Relaxed structures from a DFT study of interstitial Li at the prismatic stacking fault on (11-20) in ZnO (P63mc)

They can include metastable forms and reference structures, such as a clean host or a free molecule. Learned potentials proposed many of the starting structures, and made any amorphous part.

A guest at one site (LiO120Zn120, charge +1), relaxed in r2SCAN:
241
Lattice="10.4233 0 0 0 11.2085 0 -2.6058 0 24.4823" pbc="T T T"
Zn 0.019 0.933 0.694
O 3.252 0.931 0.693
Zn 5.23 0.932 0.694
O 8.464 0.932 0.698
O 0.646 4.669 0.7
Zn 2.624 4.668 0.688
O 5.858 4.669 0.697
Zn 7.837 4.668 0.697
Zn 0.019 6.537 0.694
O 3.252 6.535 0.692
Zn 5.23 6.536 0.694
O 8.464 6.536 0.698
O 0.646 10.273 0.698
Zn 2.624 10.272 0.691
O 5.858 10.273 0.696
Zn 7.837 10.272 0.696
O 0.644 1.868 2.316
Zn 2.622 1.866 2.305
O 5.856 1.867 2.314
Zn 7.834 1.867 2.311
Zn 0.016 3.735 2.315
O 3.249 3.733 2.309
Zn 5.228 3.734 2.309
O 8.462 3.735 2.319
O 0.643 7.47 2.316
Zn 2.622 7.47 2.304
O 5.855 7.471 2.314
Zn 7.834 7.47 2.311
Zn 0.016 9.339 2.311
O 3.249 9.337 2.311
Zn 5.228 9.338 2.308
O 8.461 9.338 2.317
Zn 0.011 0.931 3.923
O 3.246 0.931 3.929
Zn 5.224 0.93 3.922
O 8.457 0.933 3.935
O 0.636 4.667 3.946
Zn 2.615 4.67 3.915
O 5.852 4.668 3.932
Zn 7.83 4.669 3.929
Zn 0.01 6.536 3.925
O 3.244 6.536 3.929
Zn 5.223 6.534 3.922
O 8.456 6.538 3.936
O 0.639 10.272 3.938
Zn 2.617 10.273 3.918
O 5.851 10.272 3.932
Zn 7.829 10.274 3.927
Zn 2.612 1.869 5.533
Zn 7.823 1.869 5.541
O 3.238 3.736 5.542
Zn 5.217 3.73 5.536
Zn 2.612 7.474 5.533
Zn 7.819 7.476 5.541
Zn 0.004 9.335 5.543
O 3.238 9.341 5.547
Zn 5.218 9.336 5.538
O 0.634 1.864 5.553
O 5.845 1.864 5.55
Zn 0.004 3.73 5.555
O 8.45 3.737 5.56
O 0.633 7.467 5.556
O 5.842 7.468 5.55
O 8.451 9.342 5.557
Zn -0.003 0.923 7.148
Zn 5.209 0.919 7.147
Zn 2.593 4.679 7.129
Zn -0.012 6.52 7.144
Zn 5.208 6.523 7.147
Zn 2.598 10.287 7.139
O 3.232 0.939 7.164
O 8.445 0.943 7.174
O 0.617 4.655 7.202
O 5.837 4.659 7.166
Zn 7.813 4.678 7.159
O 3.23 6.542 7.166
O 8.439 6.544 7.172
O 0.622 10.26 7.183
O 5.842 10.265 7.166
Zn 7.818 10.284 7.159
O 0.632 1.862 8.783
Zn 2.612 1.867 8.777
O 5.827 1.857 8.78
Zn 7.801 1.886 8.776
Zn -0.011 3.732 8.821
O 3.222 3.744 8.76
Zn 5.203 3.723 8.773
O 8.441 3.753 8.801
O 0.629 7.432 8.79
Zn 2.606 7.496 8.764
O 5.835 7.462 8.778
Zn 7.812 7.477 8.785
Zn -0.003 9.305 8.785
Zn 5.212 9.332 8.775
O 8.449 9.343 8.79
O 3.233 9.355 8.77
Zn -0.045 0.883 10.296
Zn 2.641 4.726 10.293
O 3.239 1.004 10.407
Zn 5.216 0.966 10.375
O 8.435 0.989 10.38
O 5.818 4.616 10.384
Zn 7.786 4.642 10.379
Zn 0 6.564 10.374
O 3.231 6.625 10.394
Zn 5.211 6.585 10.369
O 8.46 6.59 10.396
O 0.647 10.203 10.399
Zn 2.625 10.243 10.359
O 5.848 10.209 10.386
Zn 7.814 10.233 10.379
O 0.657 4.467 10.534
Li 1.208 2.976 11.682
O 0.698 1.17 12.161
O 3.181 4.548 12.215
Zn 5.174 4.625 12.247
O 5.796 6.6 12.249
Zn 7.753 6.615 12.249
O 0.631 6.68 12.236
O 3.253 10.166 12.24
Zn 0.009 10.265 12.246
Zn 2.685 0.864 12.31
O 5.833 0.985 12.254
Zn 7.801 0.973 12.251
O 8.359 4.642 12.277
Zn 2.609 6.551 12.27
Zn 5.234 10.217 12.253
O 8.473 10.234 12.253
Zn -0.166 4.883 12.395
O 0.636 3.739 13.753
O 8.433 7.474 13.842
O 0.63 9.41 13.848
Zn -0.04 1.859 13.866
O 3.215 1.854 13.871
Zn 5.199 1.867 13.859
O 8.424 1.86 13.852
Zn 2.637 3.739 13.908
O 5.782 3.748 13.857
Zn 7.752 3.714 13.87
O 3.213 7.442 13.863
Zn 5.192 7.483 13.867
Zn -0.02 7.554 13.865
Zn 2.607 9.312 13.864
O 5.833 9.346 13.861
Zn 7.808 9.348 13.851
O 0.604 6.544 15.438
Zn 2.595 0.917 15.505
O 5.825 0.942 15.475
Zn 7.797 0.921 15.49
O 0.616 0.954 15.461
Zn -0.002 4.665 15.451
O 3.22 4.674 15.497
Zn 5.201 4.69 15.501
O 8.446 4.656 15.454
Zn 2.58 6.536 15.502
O 5.836 6.547 15.472
Zn 7.813 6.526 15.473
Zn -0.017 10.297 15.501
O 3.224 10.263 15.47
Zn 5.202 10.283 15.489
O 8.435 10.27 15.472
Zn -0.007 1.874 17.103
O 3.231 1.865 17.094
Zn 5.211 1.873 17.106
O 8.442 1.866 17.084
O 0.624 3.742 17.059
Zn 2.602 3.727 17.122
O 5.842 3.74 17.088
Zn 7.821 3.736 17.095
Zn -0.004 7.468 17.09
O 3.232 7.47 17.091
Zn 5.212 7.475 17.103
O 8.444 7.465 17.077
O 0.627 9.337 17.08
Zn 2.606 9.337 17.105
O 5.837 9.343 17.089
Zn 7.814 9.332 17.1
O 0.633 0.932 18.698
Zn 2.612 0.93 18.725
O 5.845 0.934 18.708
Zn 7.823 0.93 18.716
O -1.97 4.668 18.701
Zn 0.006 4.67 18.704
O 3.241 4.67 18.713
Zn 5.221 4.671 18.721
O 0.635 6.536 18.694
Zn 2.614 6.537 18.722
O 5.846 6.538 18.706
Zn 7.824 6.536 18.712
O -1.972 10.271 18.703
Zn 0.005 10.271 18.714
O 3.24 10.273 18.708
Zn 5.218 10.275 18.719
O -1.966 1.866 20.321
Zn 0.012 1.866 20.329
O 3.246 1.868 20.327
Zn 5.225 1.867 20.335
O 0.639 3.734 20.311
Zn 2.618 3.734 20.338
O 5.853 3.734 20.326
Zn 7.831 3.735 20.329
O -1.965 7.47 20.319
Zn 0.013 7.469 20.325
O 3.247 7.472 20.326
Zn 5.225 7.472 20.334
O 0.64 9.337 20.32
Zn 2.618 9.338 20.335
O 5.852 9.339 20.325
Zn 7.83 9.338 20.331
O 0.644 0.931 21.938
Zn 2.623 0.932 21.95
O 5.856 0.932 21.944
Zn 7.834 0.933 21.946
O -1.961 4.669 21.94
Zn 0.017 4.667 21.939
O 3.251 4.67 21.945
Zn 5.23 4.669 21.949
O 0.644 6.535 21.935
Zn 2.622 6.537 21.948
O 5.857 6.536 21.943
Zn 7.835 6.537 21.944
O -1.961 10.273 21.941
Zn 0.016 10.271 21.944
O 3.251 10.274 21.943
Zn 5.229 10.273 21.949
O -1.959 1.867 23.56
Zn 0.018 1.865 23.559
O 3.253 1.868 23.561
Zn 5.231 1.866 23.564
O 0.646 3.733 23.554
Zn 2.624 3.734 23.564
O 5.859 3.734 23.563
Zn 7.837 3.735 23.562
O -1.959 7.471 23.559
Zn 0.019 7.469 23.557
O 3.253 7.472 23.561
Zn 5.231 7.47 23.563
O 0.646 9.337 23.557
Zn 2.625 9.339 23.563
O 5.859 9.338 23.562
Zn 7.836 9.339 23.562

A guest at one site (LiO120Zn120, charge +1), relaxed in r2SCAN:
241
Lattice="10.4233 0 0 0 11.2085 0 -2.6058 0 24.4823" pbc="T T T"
Zn 0.023 0.937 0.686
O 3.256 0.935 0.694
Zn 5.234 0.935 0.691
O 8.467 0.935 0.695
O 0.65 4.675 0.691
Zn 2.628 4.672 0.689
O 5.862 4.671 0.701
Zn 7.841 4.671 0.698
Zn 0.023 6.543 0.689
O 3.257 6.54 0.695
Zn 5.235 6.539 0.693
O 8.468 6.539 0.7
O 0.65 10.278 0.689
Zn 2.629 10.276 0.688
O 5.862 10.276 0.696
Zn 7.84 10.275 0.688
O 0.646 1.874 2.309
Zn 2.625 1.871 2.303
O 5.857 1.868 2.317
Zn 7.835 1.871 2.301
Zn 0.017 3.741 2.3
O 3.253 3.738 2.313
Zn 5.231 3.737 2.312
O 8.461 3.74 2.328
O 0.647 7.477 2.313
Zn 2.626 7.475 2.305
O 5.859 7.471 2.32
Zn 7.838 7.472 2.312
Zn 0.019 9.344 2.298
O 3.253 9.343 2.311
Zn 5.231 9.339 2.305
O 8.464 9.341 2.313
Zn 0.015 0.941 3.915
O 3.245 0.937 3.932
Zn 5.222 0.928 3.92
O 8.459 0.937 3.931
O 0.64 4.678 3.925
Zn 2.619 4.675 3.918
O 5.853 4.665 3.945
Zn 7.83 4.675 3.939
Zn 0.016 6.545 3.922
O 3.249 6.541 3.931
Zn 5.227 6.534 3.926
O 8.461 6.541 3.943
O 0.64 10.282 3.923
Zn 2.618 10.278 3.917
O 5.854 10.27 3.936
Zn 7.831 10.275 3.919
O 0.631 1.891 5.541
Zn 2.61 1.881 5.531
Zn 7.818 1.888 5.515
O 3.244 3.743 5.548
Zn 5.221 3.727 5.548
Zn -0.009 3.756 5.526
Zn 2.611 7.477 5.534
Zn 0.005 9.341 5.523
O 3.243 9.342 5.545
Zn 5.218 9.321 5.533
O 5.844 1.854 5.558
O 8.435 3.756 5.593
O 0.633 7.476 5.555
O 5.858 7.457 5.562
Zn 7.837 7.468 5.554
O 8.449 9.342 5.554
Zn 0.025 0.933 7.131
Zn 5.188 0.903 7.145
O 8.465 0.935 7.141
O 0.631 4.689 7.148
Zn 2.61 4.689 7.139
O 0.639 10.288 7.135
Zn 2.615 10.282 7.145
Zn 7.783 10.29 7.131
O 3.216 0.951 7.169
O 5.819 4.638 7.204
Zn 7.795 4.683 7.217
O 3.247 6.55 7.161
Zn 5.221 6.514 7.154
O 8.461 6.548 7.202
Zn 0.02 6.559 7.18
O 5.817 10.244 7.18
Zn 7.838 1.868 8.679
Zn 0.022 3.71 8.718
O 5.861 1.826 8.77
O 0.596 1.856 8.797
Zn 2.585 1.863 8.795
O 3.181 3.746 8.788
Zn 5.156 3.688 8.793
O 5.865 7.414 8.809
Zn 2.659 7.493 8.779
Zn 7.841 7.498 8.792
O 0.68 7.56 8.764
Zn 5.205 9.293 8.798
Zn -0.011 9.412 8.755
O 3.236 9.372 8.792
O 8.431 9.414 8.775
O 8.439 3.811 8.875
Li 8.956 5.178 10.111
O 0.512 4.762 10.319
Zn 5.233 0.926 10.364
O 3.263 0.997 10.384
Zn 2.514 4.669 10.351
Zn 5.271 6.444 10.364
O 3.287 6.564 10.371
O 5.858 10.157 10.417
O 0.574 10.32 10.365
Zn 2.56 10.282 10.356
Zn -0.078 1.105 10.451
O 5.859 4.363 10.482
Zn 0.177 6.934 10.492
O 8.624 6.968 10.481
Zn 7.773 9.886 10.487
O 8.387 1.598 10.585
Zn 7.541 3.418 10.765
O 8.471 4.55 12.108
O 3.164 4.581 12.229
O 5.834 6.517 12.236
Zn 7.796 6.5 12.181
O 3.189 10.21 12.235
O 8.477 10.241 12.215
Zn 7.763 0.892 12.336
O 0.646 1.037 12.266
Zn 2.624 0.988 12.257
O 5.809 0.973 12.255
Zn 5.12 4.588 12.3
Zn 0.06 4.688 12.252
O 0.723 6.628 12.299
Zn 2.702 6.573 12.27
Zn 5.146 10.23 12.273
Zn 0.056 10.286 12.262
Zn 7.844 3.749 13.835
O 0.594 3.771 13.847
O 8.43 7.421 13.8
Zn 5.242 7.467 13.838
O 5.854 9.339 13.831
Zn 7.83 9.296 13.837
O 0.606 9.363 13.849
Zn -0.023 1.896 13.871
O 3.227 1.865 13.862
Zn 5.201 1.874 13.873
O 8.428 1.865 13.873
Zn 2.57 3.718 13.871
O 5.861 3.733 13.859
Zn -0.02 7.495 13.874
O 3.266 7.473 13.865
Zn 2.587 9.322 13.856
O 8.447 4.67 15.449
O 8.438 10.258 15.439
Zn 2.6 0.919 15.487
O 5.833 0.927 15.473
Zn 7.807 0.921 15.499
O 0.623 0.952 15.47
Zn -0.001 4.699 15.496
O 3.235 4.664 15.46
Zn 5.214 4.675 15.484
Zn 2.61 6.532 15.482
O 5.843 6.54 15.463
Zn 7.816 6.536 15.468
O 0.633 6.56 15.472
Zn -0.008 10.298 15.489
O 3.233 10.263 15.458
Zn 5.21 10.268 15.47
Zn 0.008 1.879 17.103
O 3.238 1.866 17.084
Zn 5.216 1.867 17.099
O 8.453 1.868 17.088
O 0.637 3.746 17.082
Zn 2.617 3.735 17.096
O 5.847 3.734 17.083
Zn 7.824 3.735 17.085
Zn 0.01 7.485 17.103
O 3.241 7.471 17.085
Zn 5.219 7.472 17.092
O 8.454 7.472 17.07
Zn 2.615 9.339 17.094
O 5.847 9.339 17.076
Zn 7.824 9.339 17.085
O 0.635 9.352 17.081
O 0.642 0.939 18.706
Zn 2.621 0.934 18.714
O 5.853 0.933 18.705
Zn 7.83 0.935 18.715
O -1.964 4.672 18.692
Zn 0.015 4.675 18.713
O 3.249 4.671 18.702
Zn 5.228 4.671 18.712
O 0.643 6.543 18.704
Zn 2.621 6.539 18.713
O 5.855 6.539 18.7
Zn 7.833 6.54 18.703
O -1.965 10.275 18.692
Zn 0.014 10.28 18.712
O 3.248 10.275 18.7
Zn 5.226 10.273 18.706
O -1.958 1.872 20.321
Zn 0.02 1.872 20.33
O 3.253 1.871 20.323
Zn 5.231 1.869 20.328
O 0.648 3.739 20.321
Zn 2.627 3.739 20.328
O 5.86 3.737 20.322
Zn 7.838 3.74 20.32
O -1.959 7.474 20.314
Zn 0.02 7.475 20.329
O 3.254 7.474 20.323
Zn 5.233 7.472 20.325
O 0.647 9.343 20.319
Zn 2.626 9.342 20.326
O 5.859 9.341 20.317
Zn 7.837 9.342 20.32
O 0.651 0.935 21.941
Zn 2.629 0.936 21.943
O 5.862 0.934 21.941
Zn 7.84 0.936 21.941
O -1.955 4.674 21.935
Zn 0.023 4.673 21.942
O 3.257 4.672 21.942
Zn 5.235 4.671 21.944
O 0.651 6.54 21.94
Zn 2.63 6.54 21.944
O 5.862 6.539 21.94
Zn 7.84 6.542 21.938
O -1.956 10.277 21.933
Zn 0.023 10.277 21.941
O 3.257 10.276 21.94
Zn 5.235 10.274 21.939
O -1.954 1.873 23.556
Zn 0.024 1.871 23.557
O 3.257 1.871 23.56
Zn 5.235 1.87 23.557
O 0.652 3.738 23.558
Zn 2.631 3.739 23.56
O 5.862 3.738 23.564
Zn 7.841 3.74 23.553
O -1.955 7.475 23.556
Zn 0.024 7.474 23.557
O 3.258 7.474 23.562
Zn 5.236 7.472 23.559
O 0.652 9.342 23.557
Zn 2.63 9.342 23.557
O 5.863 9.341 23.557
Zn 7.841 9.343 23.551

A guest at one site (LiO120Zn120, charge +1), relaxed in r2SCAN:
241
Lattice="10.4233 0 0 0 11.2085 0 -2.6058 0 24.4823" pbc="T T T"
Zn 0.02 0.935 0.686
O 3.255 0.932 0.694
Zn 5.233 0.932 0.691
O 8.465 0.933 0.7
O 0.648 4.67 0.696
Zn 2.627 4.668 0.689
O 5.86 4.668 0.701
Zn 7.838 4.669 0.696
Zn 0.02 6.537 0.685
O 3.256 6.534 0.698
Zn 5.234 6.536 0.697
O 8.465 6.537 0.708
O 0.65 10.277 0.693
Zn 2.628 10.273 0.691
O 5.861 10.273 0.702
Zn 7.838 10.273 0.694
O 0.643 1.869 2.312
Zn 2.622 1.866 2.302
O 5.854 1.865 2.318
Zn 7.832 1.868 2.307
Zn 0.014 3.735 2.302
O 3.249 3.733 2.315
Zn 5.227 3.733 2.31
O 8.46 3.737 2.326
O 0.645 7.473 2.309
Zn 2.625 7.469 2.306
O 5.857 7.469 2.324
Zn 7.834 7.471 2.319
Zn 0.017 9.34 2.296
O 3.251 9.336 2.314
Zn 5.229 9.337 2.309
O 8.462 9.339 2.321
Zn 0.008 0.936 3.914
O 3.24 0.931 3.93
Zn 5.218 0.929 3.922
O 8.454 0.935 3.939
O 0.636 4.665 3.936
Zn 2.617 4.665 3.921
O 5.847 4.662 3.942
Zn 7.823 4.673 3.931
Zn 0.006 6.529 3.9
O 3.248 6.53 3.929
Zn 5.226 6.532 3.93
O 0.639 10.278 3.923
Zn 2.619 10.271 3.92
O 5.85 10.27 3.939
Zn 7.826 10.274 3.925
O 8.453 6.542 3.957
Zn 2.604 1.862 5.535
Zn 7.81 1.882 5.531
Zn -0.007 3.73 5.532
Zn 5.206 3.731 5.547
O 0.645 7.47 5.526
Zn 2.63 7.463 5.536
Zn -0.002 9.328 5.503
O 3.241 9.331 5.545
Zn 5.218 9.326 5.539
O 0.622 1.862 5.559
O 5.836 1.863 5.554
O 3.227 3.731 5.555
O 8.441 3.749 5.573
O 5.843 7.456 5.57
Zn 7.818 7.469 5.572
O 8.446 9.341 5.563
Zn -0.032 0.875 7.114
Zn 5.202 0.917 7.148
Zn 0.006 6.54 7.089
O 0.647 10.243 7.142
Zn 7.782 10.293 7.148
O 3.228 0.923 7.155
O 8.424 0.954 7.171
O 0.606 4.651 7.187
Zn 2.598 4.66 7.161
O 5.827 4.653 7.184
Zn 7.796 4.691 7.17
O 3.221 6.526 7.172
Zn 5.202 6.524 7.177
O 8.453 6.551 7.224
Zn 2.633 10.262 7.157
O 5.814 10.253 7.181
Zn 0.047 3.555 8.713
Zn -0.002 9.322 8.69
O 0.63 1.706 8.79
Zn 2.622 1.821 8.792
O 5.816 1.852 8.789
Zn 7.782 1.889 8.772
O 3.2 3.704 8.788
Zn 5.17 3.719 8.792
O 8.479 3.778 8.813
O 0.567 7.379 8.823
Zn 2.546 7.429 8.79
O 5.868 7.453 8.798
Zn 7.831 7.516 8.848
O 3.202 9.301 8.788
Zn 5.186 9.31 8.801
O 8.459 9.4 8.777
Li -0.373 5.825 9.547
O 3.201 0.87 10.367
Zn 5.182 0.922 10.363
O 8.434 1.057 10.412
O 0.618 4.433 10.354
Zn 2.557 4.627 10.379
O 5.854 4.596 10.387
O 3.245 6.576 10.383
Zn 5.208 6.565 10.379
Zn 2.59 10.098 10.44
O 5.861 10.196 10.39
Zn 7.829 10.265 10.382
Zn -0.072 1.229 10.488
Zn 7.777 4.457 10.462
O 8.694 6.829 10.465
O 0.628 9.626 10.578
Zn 0.041 7.751 10.84
O 0.658 0.962 12.216
O 5.802 0.992 12.24
O 3.247 4.603 12.239
O 8.457 4.639 12.234
Zn 0.018 4.744 12.178
O 5.872 6.6 12.236
Zn 7.839 6.596 12.228
Zn 2.663 0.926 12.258
Zn 7.756 0.967 12.29
Zn 5.209 4.646 12.271
Zn 2.666 6.561 12.272
O 0.686 6.662 12.288
O 3.256 10.175 12.278
Zn 5.229 10.218 12.268
O 8.437 10.24 12.257
Zn -0.031 10.297 12.347
Zn 0.007 1.917 13.834
O 3.209 1.857 13.842
O 8.455 1.87 13.839
Zn 2.582 3.731 13.839
O 5.849 3.744 13.847
O 0.605 3.788 13.789
Zn 5.189 1.888 13.856
Zn 7.825 3.74 13.85
Zn 0.012 7.488 13.941
O 3.255 7.451 13.873
Zn 5.231 7.476 13.855
O 8.462 7.463 13.852
Zn 2.606 9.31 13.888
O 5.849 9.345 13.866
Zn 7.82 9.325 13.869
O 0.629 9.359 13.9
O 0.624 0.964 15.441
Zn 2.602 0.923 15.484
O 5.84 0.948 15.458
Zn 7.817 0.936 15.476
O 3.236 4.645 15.458
Zn 0.005 4.67 15.464
Zn 5.213 4.675 15.48
O 8.452 4.665 15.462
O 0.648 6.531 15.509
Zn 2.625 6.514 15.5
O 5.847 6.539 15.472
Zn 7.821 6.53 15.483
Zn -0.003 10.306 15.518
O 3.237 10.271 15.483
Zn 5.213 10.289 15.489
O 8.446 10.279 15.473
Zn 0.008 1.875 17.09
O 3.243 1.862 17.083
Zn 5.222 1.871 17.094
O 8.454 1.869 17.08
O 0.638 3.739 17.073
Zn 2.617 3.729 17.095
O 5.85 3.738 17.083
Zn 7.828 3.737 17.092
Zn 0.012 7.479 17.121
O 3.25 7.468 17.095
Zn 5.228 7.476 17.099
O 8.457 7.474 17.084
O 0.64 9.347 17.101
Zn 2.62 9.334 17.109
O 5.85 9.345 17.088
Zn 7.827 9.341 17.1
O 0.644 0.938 18.697
Zn 2.623 0.932 18.713
O 5.856 0.936 18.703
Zn 7.833 0.936 18.708
O -1.96 4.671 18.7
Zn 0.019 4.669 18.705
O 3.251 4.666 18.702
Zn 5.23 4.67 18.711
O 0.648 6.536 18.719
Zn 2.626 6.535 18.721
O 5.858 6.538 18.708
Zn 7.836 6.538 18.712
O -1.962 10.277 18.707
Zn 0.016 10.279 18.726
O 3.251 10.274 18.714
Zn 5.229 10.276 18.717
O -1.957 1.87 20.32
Zn 0.021 1.869 20.324
O 3.255 1.868 20.323
Zn 5.233 1.868 20.327
O 0.649 3.736 20.319
Zn 2.628 3.736 20.328
O 5.861 3.736 20.324
Zn 7.84 3.738 20.324
O -1.957 7.473 20.323
Zn 0.021 7.472 20.337
O 3.257 7.471 20.331
Zn 5.235 7.471 20.332
O 0.65 9.339 20.33
Zn 2.628 9.338 20.335
O 5.861 9.34 20.327
Zn 7.838 9.341 20.329
O 0.651 0.934 21.939
Zn 2.63 0.934 21.943
O 5.862 0.934 21.942
Zn 7.841 0.936 21.939
O -1.954 4.67 21.94
Zn 0.024 4.668 21.94
O 3.257 4.669 21.943
Zn 5.236 4.668 21.944
O 0.653 6.535 21.948
Zn 2.631 6.536 21.949
O 5.863 6.536 21.948
Zn 7.841 6.538 21.941
O -1.955 10.277 21.942
Zn 0.023 10.275 21.948
O 3.258 10.275 21.948
Zn 5.235 10.274 21.946
O -1.955 1.869 23.558
Zn 0.023 1.867 23.555
O 3.257 1.868 23.562
Zn 5.235 1.867 23.559
O 0.651 3.734 23.559
Zn 2.629 3.735 23.56
O 5.862 3.735 23.565
Zn 7.841 3.737 23.555
O -1.955 7.473 23.559
Zn 0.024 7.471 23.561
O 3.258 7.471 23.567
Zn 5.235 7.47 23.565
O 0.652 9.338 23.562
Zn 2.63 9.339 23.562
O 5.862 9.338 23.565
Zn 7.84 9.34 23.555
